Relaxed structures from a DFT study of an O vacancy near the interface of amorphous Al2O3 on amorphous In3GaZn2O8

They can include metastable forms and reference structures, such as a clean host or a free molecule. Learned potentials proposed many of the starting structures, and made any amorphous part.

A periodic cell (Al52Ga10In30O157Zn20), relaxed in r2SCAN:
269
Lattice="11 0 0 0 11 0 0 0 26.1985" pbc="T T T"
O 0.244 10.009 0.187
O 7.553 9.527 0.287
In 8.1 3.542 0.381
O 5.376 7.144 0.383
In 2.457 3.691 0.733
Zn 3.542 0.301 0.771
O 9.17 5.121 0.987
Ga 5.621 5.283 1.03
Zn 7.472 0.405 1.149
O 5.922 3.209 1.14
In 3.361 7.439 1.117
O 1.234 7.7 1.121
In 9.391 9.014 1.08
O 3.757 5.211 1.423
In 0.041 5.959 1.435
O 8.964 2.095 1.624
Zn 10.886 2.255 1.682
O 3.206 9.641 1.727
O 3.221 1.988 1.913
Zn 1.263 9.727 1.966
O 0.883 3.854 2.258
O 5.925 0.131 2.37
O 9.43 7.403 2.38
O 8.83 10.493 2.536
O 0.779 0.692 2.619
O 6.461 5.71 2.674
Zn 8.393 5.68 2.706
In 5.275 2.077 2.788
O 3.9 7.243 3.147
Zn 4.113 5.187 3.436
Ga 2.278 1.463 3.478
Zn 8.821 2.71 3.492
O 0.557 6.426 3.582
O 0.189 9.337 3.621
In 4.233 9.419 3.566
Ga 10.203 10.95 3.714
O 7.122 1.97 3.933
O 9.384 4.483 3.986
Ga 10.191 7.645 4.103
O 3.606 0.377 4.237
O 4.705 3.522 4.18
O 6.117 8.911 4.189
In 7.194 10.694 4.159
In 0.608 4.35 4.326
Zn 2.284 7.069 4.31
O 10.02 1.555 4.568
In 6.396 6.884 4.582
O 2.613 5.235 4.806
O 1.767 2.528 4.885
O 8.529 7.128 4.99
O 2.916 8.693 5.189
Zn 1.147 9.432 5.372
O 8.972 10.21 5.401
In 6.307 2.906 5.612
O 6.838 5.008 5.67
O 10.853 8.022 5.887
Zn 4.336 0.499 6.036
O 6.394 0.478 6.004
In 8.94 4.983 6.068
In 3.143 3.867 6.196
O 5.096 6.89 6.24
O 0.075 4.799 6.306
In 9.123 1.084 6.452
Zn 1.201 1.524 6.519
O 4.541 2.361 6.614
O 8.116 2.976 6.766
In 8.915 8.405 6.797
O 1.199 10.599 6.851
Zn 0.384 6.511 7.106
In 3.853 8.246 7.093
Zn 5.842 5.477 7.323
O 10.634 1.896 7.516
O 4.308 10.301 7.608
O 2.133 2.787 7.715
O 9.355 6.423 7.662
O 1.77 7.732 7.871
O 7.171 8.753 7.86
In 6.437 10.769 8.022
O 4.175 4.683 8.094
Ga 0.915 9.436 8.222
O 8.361 0.558 8.382
In 4.003 2.537 8.707
O 10.161 9.161 8.838
In 7.774 2.757 8.871
O 6.825 4.854 8.944
O 5.938 1.673 8.987
In 0.373 2.985 9.063
O 4.375 7.991 9.179
Zn 8.678 5.572 9.271
O 9.462 3.825 9.706
In 6.577 8.019 9.719
Zn 2.344 7.497 9.806
O 1.817 9.643 9.833
In 3.936 10.103 9.81
O 3.229 1.091 10.039
In 4.858 5.207 10.07
In 9.244 0.023 10.199
O 6.102 10.045 10.22
O 1.852 3.68 10.334
O 10.808 1.349 10.444
Ga 10.183 8.023 10.363
O 8.534 7.159 10.456
O 0.586 6.895 10.594
Zn 1.437 0.39 10.661
O 4.638 3.255 10.757
O 7.968 1.678 10.925
Zn 6.001 1.848 11.027
O 3.277 6.321 11.083
O 6.052 6.537 11.219
Ga 2.966 2.64 11.508
O 9.846 9.41 11.628
In 1.506 5.299 11.732
In 9.315 2.947 11.854
O 3.805 9.468 11.939
Zn 7.876 6.434 12.201
Zn 5.742 10.259 12.22
O 2.098 1.161 12.343
O 10.878 4.106 12.395
In 4.573 7.482 12.358
O 7.941 4.527 12.554
O 5.436 1.043 12.694
O 2.832 3.978 12.775
O 6.37 8.607 12.903
O 10.045 1.454 13.393
Ga 10.022 8.831 13.374
Ga 0.857 1.358 13.647
In 2.588 9.545 13.638
O 8.79 7.341 13.814
O 0.75 8.368 13.771
O 1.192 5.672 14.045
O 5.488 3.613 14.1
Al 7.166 4.125 14.055
Al 0.257 4.219 14.073
O 3.498 7.635 14.055
Ga 5.984 1.725 14.287
Zn 3.714 4.239 14.363
O 7.699 2.499 14.479
O 1.369 10.904 14.644
O 1.17 2.852 14.69
In 7.282 8.852 14.692
O 9.475 9.865 14.858
Al 0.902 7.083 14.98
O 6.907 10.904 15.003
O 9.883 4.536 15.108
O 7.249 5.566 15.163
In 9.081 1.136 15.261
Al 9.008 6.059 15.431
O 3.219 9.45 15.792
O 4.127 5.809 15.862
O 10.327 7.237 15.896
Al 3.732 7.696 15.867
O 5.199 1.534 16.018
O 5.764 7.72 15.969
O 3.12 3.569 16.296
Al 5.829 5.878 16.259
O 2.039 6.971 16.294
Al 1.906 10.513 16.322
Al 9.89 8.916 16.354
Al 1.396 2.648 16.454
Al 6.359 0.346 16.644
O 10.494 2.197 16.587
Al 2.544 5.283 16.714
O 8.167 8.626 16.735
O 2.161 1.149 16.893
Al 10.152 3.922 16.914
Al 4.6 2.872 16.984
O 5.87 4.133 17.038
O 0.894 4.399 16.992
O 0.369 9.698 16.992
O 7.844 1.21 17.11
O 8.851 5.09 17.212
O 5.633 9.934 17.42
Al 6.59 8.344 17.488
Al 7.317 4.611 17.899
O 3.99 7.792 17.918
O 6.646 6.33 17.997
O 2.607 10.267 18.243
Al 4.151 9.487 18.298
O 4.221 2.103 18.52
O 2.679 5.359 18.498
Al 2.579 1.148 18.729
Al 0.888 9.589 18.726
Al 7.857 1.729 18.804
O 1.516 2.599 18.795
O 10.295 3.497 18.881
Al 1.219 4.385 19.032
Al 2.873 7.014 19.052
O 6.433 0.752 19.246
O 7.759 3.528 19.173
O 1.395 7.964 19.239
O 6.816 8.568 19.251
O 10.136 9.036 19.289
Al 10.912 1.886 19.416
O 0.062 5.716 19.394
O 0.733 0.22 19.501
O 9.31 1.002 19.479
Al 7.117 6.909 19.697
Al 9.524 4.815 19.812
O 8.771 6.461 19.864
Al 10.662 7.373 19.854
O 4.523 9.569 20.042
Al 4.986 1.579 20.066
Al 9.426 10.377 20.22
Al 6.285 10.035 20.293
O 3.267 0.925 20.464
O 3.55 6.731 20.689
O 1.782 4.315 20.911
O 6.012 6.145 20.852
O 7.906 10.229 21.032
O 5.795 2.881 21.078
O 0.381 1.939 21.199
Al 0.876 0.225 21.41
O 5.517 0.389 21.439
O 9.75 4.529 21.546
O 1.954 9.815 21.461
Al 3.708 10.408 21.471
Al 5.834 4.554 21.639
O 0 7.398 21.586
Al 2.813 5.498 21.698
O 10.341 10.42 21.697
Al 4.922 7.455 21.773
O 6.178 8.709 21.912
Al 1.261 3.097 22.096
Al 6.43 1.658 22.379
O 4.173 4.565 22.395
Al 1.587 8.196 22.363
Al 10.98 5.754 22.489
O 3.532 8.413 22.58
Al 7.495 9.612 22.638
O 8.079 2.306 22.698
O 1.761 6.359 22.791
O 7.072 4.832 22.91
Al 8.74 4.115 22.971
O 2.603 2.38 23.058
O 0.527 4.079 23.332
O 3.891 10.908 23.289
O 0.902 0.393 23.377
O 8.914 8.931 23.439
Al 10.388 10.045 23.401
O 5.082 6.718 23.538
O 6.94 0.095 23.556
Al 3.967 3.307 23.629
O 9.598 5.891 23.631
O 5.461 2.377 23.718
O 0.653 8.811 23.828
Al 2.526 0.785 23.88
Al 6.466 5.868 24.241
Al 4.059 8.042 24.222
Al 8.483 1.55 24.279
Al 9.14 7.401 24.37
Al 5.325 10.865 24.378
O 9.746 0.336 24.562
O 9.268 3.365 24.593
O 5.316 9.159 24.827
O 7.451 7.201 24.854
Al 10.999 3.793 24.995
O 2.72 7.986 25.312
Al 0.415 0.566 25.403
O 3.881 3.38 25.37
O 6.399 4.709 25.548
O 2.216 0.534 25.55
O 7.348 1.807 25.621
Al 5.554 2.518 25.645
Al 0.917 8.362 25.597
O 10.189 7.695 25.733
O 4.997 0.803 25.806
O 0.339 2.279 25.897
Al 6.48 8.319 25.882
O 0.944 4.915 25.965

A periodic cell (Al52Ga10In30O157Zn20), relaxed in r2SCAN:
269
Lattice="11 0 0 0 11 0 0 0 26.1985" pbc="T T T"
O 0.271 10.033 0.221
O 7.574 9.536 0.327
In 8.109 3.546 0.418
O 5.36 7.15 0.36
In 2.477 3.703 0.738
Zn 3.584 0.317 0.771
O 9.187 5.134 0.997
Ga 5.629 5.287 1.035
O 5.924 3.222 1.148
Zn 7.505 0.431 1.174
In 3.363 7.448 1.169
O 1.239 7.712 1.177
In 9.409 9.033 1.151
O 3.77 5.223 1.436
In 0.06 5.958 1.483
O 8.983 2.1 1.641
Zn 10.91 2.261 1.713
O 3.236 9.665 1.744
O 3.247 2.006 1.908
Zn 1.295 9.764 1.996
O 0.9 3.874 2.277
O 5.949 0.159 2.37
O 9.445 7.407 2.43
O 0.811 0.709 2.647
O 8.857 10.524 2.574
O 6.477 5.737 2.666
Zn 8.407 5.692 2.717
In 5.292 2.096 2.812
O 3.947 7.263 3.172
Zn 4.162 5.219 3.448
Ga 2.316 1.483 3.48
Zn 8.854 2.739 3.512
O 0.592 6.45 3.623
O 0.215 9.354 3.636
In 4.277 9.453 3.576
Ga 10.231 10.965 3.764
O 7.151 1.998 3.939
O 9.417 4.516 3.998
Ga 10.221 7.664 4.145
O 3.673 0.426 4.236
O 4.74 3.553 4.201
O 6.167 8.941 4.174
In 7.23 10.728 4.177
Zn 2.328 7.102 4.347
In 0.646 4.374 4.353
O 10.058 1.593 4.58
In 6.443 6.924 4.595
O 2.655 5.269 4.813
O 1.817 2.56 4.879
O 8.563 7.17 5.044
O 2.99 8.724 5.207
Zn 1.208 9.442 5.37
O 9.023 10.241 5.417
In 6.363 2.929 5.636
O 6.872 5.034 5.662
O 10.9 8.061 5.912
O 6.458 0.51 6.027
Zn 4.384 0.522 6.051
In 8.979 5.039 6.076
In 3.224 3.889 6.167
O 0.116 4.818 6.341
O 5.188 6.973 6.287
In 9.157 1.117 6.464
Zn 1.274 1.541 6.497
O 4.591 2.382 6.621
O 8.19 3.025 6.77
O 1.337 10.629 6.825
In 8.96 8.458 6.864
Zn 0.445 6.551 7.115
In 3.936 8.318 7.141
Zn 5.908 5.525 7.324
O 10.714 1.828 7.53
O 4.357 10.363 7.634
O 2.182 2.843 7.687
O 9.423 6.471 7.665
O 1.854 7.785 7.863
O 7.243 8.809 7.99
O 4.238 4.727 8.084
In 6.479 10.819 8.064
Ga 1.002 9.498 8.208
O 8.41 0.613 8.396
In 4.038 2.593 8.713
O 10.24 9.206 8.78
O 5.989 1.769 8.948
In 7.838 2.821 8.877
O 6.912 4.867 8.916
In 0.431 3.042 8.984
Zn 8.714 5.654 9.259
O 4.431 8.109 9.271
O 9.566 3.917 9.685
Zn 2.424 7.566 9.787
O 1.863 9.725 9.838
In 6.651 8.223 9.934
In 3.998 10.19 9.884
In 4.966 5.22 10.044
O 3.272 1.161 10.056
In 9.3 0.119 10.214
O 1.903 3.647 10.323
Ga 10.258 8.093 10.318
O 6.123 10.265 10.255
O 8.607 7.239 10.44
O 10.853 1.472 10.456
O 0.654 6.946 10.537
Zn 1.471 0.48 10.652
O 4.695 3.298 10.767
O 8.038 1.775 10.898
Zn 6.061 1.775 10.965
O 3.322 6.314 11.028
O 6.115 6.526 11.181
Ga 3.067 2.672 11.55
In 1.548 5.28 11.575
O 9.992 9.513 11.565
In 9.46 3.051 11.776
O 3.787 9.546 12.005
Zn 7.956 6.367 12.123
In 4.573 7.517 12.276
O 2.132 1.232 12.354
O 10.932 4.363 12.495
O 8.001 4.485 12.5
O 6.338 8.631 12.641
O 5.294 1.282 12.674
Zn 5.604 10.405 12.676
O 2.814 4.044 12.815
O 10.05 1.5 13.286
Ga 10.008 8.862 13.303
Ga 0.86 1.37 13.617
O 8.765 7.476 13.581
In 2.482 9.447 13.598
O 0.699 8.201 13.731
O 3.436 7.529 13.979
Ga 5.863 2.091 14.192
O 5.666 3.949 14.184
Al 0.145 4.238 14.213
Al 7.555 4.201 14.171
Zn 3.826 4.581 14.238
O 7.669 2.439 14.518
In 7.194 8.58 14.529
O 6.419 10.521 14.626
O 1.262 10.847 14.572
O 0.962 2.791 14.762
O 1.267 5.435 14.819
O 9.453 9.897 14.79
O 9.526 4.508 14.876
Al 0.867 7.107 15.111
In 9.14 1.086 15.154
O 7.299 5.69 15.237
Al 9.019 5.979 15.736
O 3.183 9.459 15.686
O 4.018 5.785 15.832
Al 3.712 7.693 15.803
O 5.646 7.684 15.843
O 5.209 1.583 15.904
O 10.262 7.262 15.887
Al 6.164 0.101 16.241
Al 5.757 5.809 16.206
Al 1.863 10.509 16.245
Al 9.781 8.956 16.294
O 2.964 3.557 16.361
O 2.031 7.151 16.409
Al 1.265 2.637 16.518
Al 2.279 5.277 16.534
O 8.09 8.49 16.622
O 10.378 2.034 16.705
O 7.834 0.461 16.767
O 2.084 1.128 16.868
Al 4.523 2.897 16.924
O 0.309 9.701 16.956
O 5.78 4.164 17.118
O 0.585 4.272 17.142
Al 9.799 3.582 17.343
O 8.905 5.143 17.3
Al 6.512 8.264 17.41
O 5.566 9.863 17.36
O 6.523 6.368 17.831
Al 7.333 4.544 17.95
O 4.074 7.761 17.946
O 8.059 2.934 17.977
O 2.616 10.261 18.191
Al 7.917 1.236 18.341
Al 4.146 9.458 18.323
O 4.25 2.052 18.441
O 2.466 5.371 18.41
Al 0.913 9.612 18.648
Al 2.611 1.158 18.683
O 1.452 2.542 18.824
Al 1.077 4.366 18.997
Al 2.91 6.956 18.978
O 6.487 0.611 19.172
O 10.242 3.446 19.187
O 1.517 8.022 19.207
O 6.831 8.422 19.239
O 9.332 0.813 19.333
O 10.185 8.946 19.317
O 10.784 5.843 19.405
Al 10.903 1.775 19.486
O 0.752 0.141 19.569
Al 6.794 6.69 19.56
O 7.794 5.189 19.663
Al 0.001 7.481 19.916
Al 5.097 1.558 19.958
Al 9.483 4.812 19.984
O 4.543 9.557 20.056
Al 9.463 10.28 20.236
Al 6.322 9.959 20.27
O 3.337 0.951 20.399
O 3.437 6.751 20.686
O 1.653 4.354 20.905
O 5.832 6.207 20.926
O 5.918 2.921 20.954
O 7.936 10.123 21.024
O 0.36 1.875 21.254
O 5.579 0.428 21.389
Al 3.767 10.507 21.433
Al 0.889 0.165 21.467
O 2.038 9.826 21.531
Al 5.844 4.566 21.632
O 0.097 7.398 21.641
O 9.742 4.666 21.675
Al 2.773 5.484 21.689
O 10.355 10.356 21.729
Al 4.857 7.481 21.841
O 6.122 8.745 21.962
Al 1.236 3.079 22.102
Al 6.472 1.698 22.331
O 4.15 4.527 22.331
Al 1.67 8.195 22.478
Al 0.031 5.759 22.617
O 8.112 2.342 22.715
O 3.508 8.346 22.707
Al 7.49 9.597 22.654
O 7.083 4.876 22.908
O 1.792 6.312 22.882
O 2.601 2.357 23.032
Al 8.733 4.142 23.061
O 3.94 10.93 23.255
O 0.913 0.362 23.413
O 0.526 4.041 23.369
Al 10.386 10.024 23.449
O 6.975 0.117 23.543
O 8.907 8.919 23.476
Al 3.961 3.303 23.602
O 5.079 6.69 23.591
O 5.488 2.426 23.656
O 9.651 5.916 23.753
Al 2.551 0.764 23.878
O 0.656 8.794 23.885
Al 8.478 1.536 24.29
Al 6.473 5.874 24.271
Al 4.092 8 24.331
Al 5.356 10.874 24.365
Al 9.146 7.42 24.457
O 9.755 0.339 24.582
O 9.272 3.373 24.643
O 5.342 9.176 24.85
O 7.455 7.201 24.901
Al 0.006 3.791 25.043
O 3.892 3.4 25.342
Al 0.443 0.569 25.419
O 2.723 8.001 25.379
O 6.411 4.69 25.549
O 2.249 0.535 25.55
O 7.35 1.823 25.627
Al 5.572 2.558 25.628
Al 0.925 8.381 25.665
O 5.001 0.842 25.762
O 10.191 7.735 25.806
O 0.362 2.276 25.926
Al 6.495 8.337 25.92
O 0.957 4.925 25.987

A periodic cell (Al52Ga10In30O157Zn20, charge +2), relaxed in HSE06:
269
Lattice="11 0 0 0 11 0 0 0 26.1985" pbc="T T T"
O 0.26 9.998 0.213
O 7.499 9.437 0.298
In 8.188 3.499 0.425
O 5.383 7.09 0.357
In 2.506 3.726 0.717
Zn 3.546 0.325 0.778
Zn 6.918 0.21 0.853
O 9.152 5.167 0.988
Ga 5.665 5.266 1.036
In 3.394 7.435 1.106
O 1.267 7.672 1.117
In 9.364 9.059 1.084
O 5.988 3.2 1.163
O 3.808 5.199 1.433
In 0.034 5.979 1.413
Zn 0.011 2.361 1.635
O 9.142 2.226 1.708
O 3.23 9.641 1.733
O 3.262 2.013 1.927
Zn 1.295 9.688 1.951
O 0.975 3.948 2.272
O 9.45 7.448 2.384
O 5.819 0.118 2.451
O 0.834 0.754 2.578
O 8.823 10.482 2.572
O 6.477 5.735 2.692
Zn 8.418 5.711 2.719
In 5.316 2.114 2.797
O 3.911 7.259 3.131
Zn 4.113 5.181 3.437
Ga 10.281 0.055 3.527
Ga 2.31 1.508 3.486
Zn 8.855 2.705 3.544
O 0.556 6.477 3.593
O 0.21 9.408 3.618
In 4.247 9.446 3.561
O 7.137 1.96 3.943
O 9.407 4.498 4.007
Ga 10.189 7.704 4.099
O 4.719 3.515 4.189
O 6.116 8.934 4.194
In 7.238 10.698 4.163
O 3.521 0.346 4.283
In 0.625 4.42 4.321
Zn 2.299 7.087 4.277
O 10.019 1.479 4.607
In 6.413 6.913 4.576
O 2.641 5.26 4.833
O 1.752 2.571 4.877
O 8.522 7.142 4.98
O 2.922 8.693 5.191
Zn 1.161 9.47 5.361
In 6.31 2.887 5.619
O 8.829 10.184 5.571
O 6.843 4.998 5.663
O 10.822 8.083 5.878
Zn 4.324 0.516 6.035
O 6.354 0.509 5.998
In 8.938 4.995 6.051
In 3.121 3.871 6.202
O 5.141 6.922 6.238
O 0.071 4.847 6.289
In 9.136 1.055 6.484
Zn 1.158 1.581 6.521
O 4.523 2.389 6.614
O 8.108 2.961 6.761
In 8.875 8.417 6.809
O 1.175 10.647 6.833
Zn 0.355 6.567 7.063
In 3.864 8.246 7.068
Zn 5.84 5.466 7.298
O 10.598 1.975 7.518
O 9.319 6.437 7.633
O 4.328 10.281 7.58
O 2.118 2.827 7.729
O 1.766 7.766 7.835
O 7.16 8.781 7.919
In 6.435 10.792 8.002
O 4.168 4.703 8.08
Ga 0.904 9.468 8.183
O 8.347 0.571 8.415
In 3.997 2.549 8.698
O 10.159 9.176 8.778
In 7.781 2.794 8.858
O 6.804 4.875 8.937
O 5.956 1.722 8.963
In 0.359 3.018 9.084
O 4.371 7.995 9.141
Zn 8.647 5.611 9.261
O 9.437 3.86 9.699
In 6.531 8.076 9.745
Zn 2.268 7.538 9.782
O 1.804 9.659 9.788
In 3.918 10.084 9.76
O 3.28 1.054 9.95
In 4.805 5.246 10.04
In 9.284 0.123 10.187
O 6.036 10.078 10.225
O 1.804 3.782 10.343
Ga 10.132 8.099 10.329
O 10.879 1.353 10.379
O 8.486 7.232 10.407
Zn 1.527 0.447 10.636
O 0.508 6.952 10.586
O 4.588 3.294 10.722
O 7.978 1.73 10.911
Zn 5.963 1.837 10.978
O 3.212 6.359 11.022
O 5.992 6.579 11.167
Ga 2.931 2.825 11.545
O 9.854 9.55 11.533
In 1.417 5.386 11.757
In 9.25 2.996 11.903
O 3.687 9.479 11.918
Zn 7.861 6.525 12.189
O 2.117 1.323 12.29
In 4.477 7.488 12.32
Zn 5.591 10.291 12.255
O 10.87 4.049 12.399
O 7.963 4.626 12.597
O 5.444 1.102 12.666
O 2.857 4.169 12.79
O 6.162 8.627 12.917
Ga 9.984 9.022 13.321
O 10.068 1.471 13.37
Ga 0.883 1.418 13.613
O 8.694 7.689 13.566
In 2.555 9.504 13.668
O 0.676 8.455 13.785
O 0.984 5.761 13.918
O 3.436 7.584 14.039
O 5.541 3.664 14.096
Al 0.196 4.236 14.085
Al 7.216 4.171 14.096
Ga 6.01 1.763 14.259
O 7.738 2.513 14.438
Zn 3.775 4.299 14.38
In 7.219 8.829 14.638
O 1.445 10.979 14.611
O 1.18 2.907 14.67
Al 0.814 7.115 14.941
O 9.52 9.992 14.874
O 6.858 10.876 14.927
O 9.891 4.475 15.226
O 7.327 5.594 15.243
In 9.112 1.144 15.252
Al 9.028 5.907 15.771
O 3.168 9.407 15.775
O 4.132 5.809 15.89
O 10.222 7.242 15.85
Al 3.683 7.659 15.861
O 5.217 1.542 15.975
O 5.765 7.703 15.976
O 1.977 6.893 16.227
O 3.135 3.564 16.28
Al 5.84 5.881 16.313
Al 9.861 8.961 16.311
Al 1.904 10.525 16.315
Al 1.425 2.636 16.413
Al 6.347 0.311 16.57
O 10.538 2.131 16.587
Al 2.544 5.259 16.739
O 8.145 8.672 16.689
O 2.186 1.157 16.9
Al 4.606 2.847 16.975
Al 10.19 3.806 17.038
O 5.868 4.114 17.01
O 0.917 4.336 17.05
O 0.373 9.677 16.971
O 7.841 1.136 17.07
O 8.88 4.996 17.353
O 5.602 9.932 17.389
Al 6.59 8.386 17.461
Al 7.279 4.525 17.948
O 3.952 7.779 17.894
O 6.669 6.262 18.009
O 2.603 10.263 18.229
Al 4.142 9.469 18.297
O 4.252 2.083 18.515
O 2.705 5.344 18.509
Al 2.612 1.139 18.735
Al 0.891 9.563 18.71
Al 7.853 1.624 18.777
O 1.523 2.557 18.871
O 10.277 3.44 18.925
O 7.688 3.38 19.145
Al 1.283 4.347 19.072
Al 2.896 6.994 19.077
O 1.42 7.948 19.247
O 6.81 8.53 19.221
O 6.437 0.669 19.254
O 10.158 8.989 19.288
O 0.108 5.679 19.405
O 0.725 0.163 19.537
O 9.322 0.94 19.462
Al 10.921 1.835 19.459
Al 7.137 6.879 19.686
Al 9.585 4.815 19.838
O 8.793 6.427 19.865
Al 10.711 7.348 19.864
O 4.529 9.53 20.037
Al 5.019 1.538 20.064
Al 9.455 10.329 20.223
Al 6.297 9.994 20.29
O 3.309 0.891 20.45
O 3.58 6.688 20.702
O 1.822 4.288 20.931
O 6.042 6.105 20.851
O 7.927 10.171 21.019
O 5.806 2.834 21.106
O 0.387 1.892 21.238
Al 0.87 0.177 21.43
O 5.538 0.344 21.454
O 1.979 9.805 21.509
Al 3.733 10.385 21.466
Al 5.857 4.515 21.64
O 9.778 4.511 21.566
O 0.038 7.363 21.594
Al 2.847 5.47 21.732
O 10.342 10.372 21.722
Al 4.948 7.42 21.774
O 6.197 8.673 21.899
Al 1.287 3.063 22.096
Al 6.461 1.617 22.384
O 4.204 4.522 22.425
Al 1.608 8.171 22.381
Al 0.016 5.729 22.506
O 3.551 8.379 22.575
Al 7.513 9.576 22.627
O 8.1 2.28 22.727
O 1.791 6.336 22.812
O 7.095 4.787 22.912
Al 8.768 4.087 22.984
O 2.617 2.333 23.061
O 0.567 4.056 23.327
O 3.906 10.883 23.299
O 0.894 0.353 23.421
Al 10.385 10.005 23.426
O 5.101 6.692 23.544
O 8.912 8.893 23.462
O 6.967 0.056 23.562
Al 3.991 3.241 23.629
O 5.476 2.294 23.746
O 9.646 5.859 23.658
O 0.655 8.772 23.845
Al 2.527 0.738 23.869
Al 6.469 5.805 24.235
Al 4.066 8.018 24.212
Al 8.523 1.532 24.297
Al 9.163 7.364 24.386
Al 5.343 10.855 24.354
O 9.755 0.299 24.593
O 9.304 3.337 24.61
O 7.471 7.123 24.848
O 5.326 9.139 24.815
Al 0.04 3.771 24.978
O 2.74 7.977 25.321
Al 0.445 0.539 25.394
O 3.911 3.318 25.378
O 2.26 0.492 25.547
O 6.388 4.631 25.537
Al 5.622 2.559 25.64
Al 0.926 8.349 25.607
O 7.398 1.791 25.655
O 10.181 7.71 25.765
Al 6.475 8.234 25.82
O 5.138 0.745 25.877
O 0.412 2.262 25.865
O 0.954 4.891 25.975
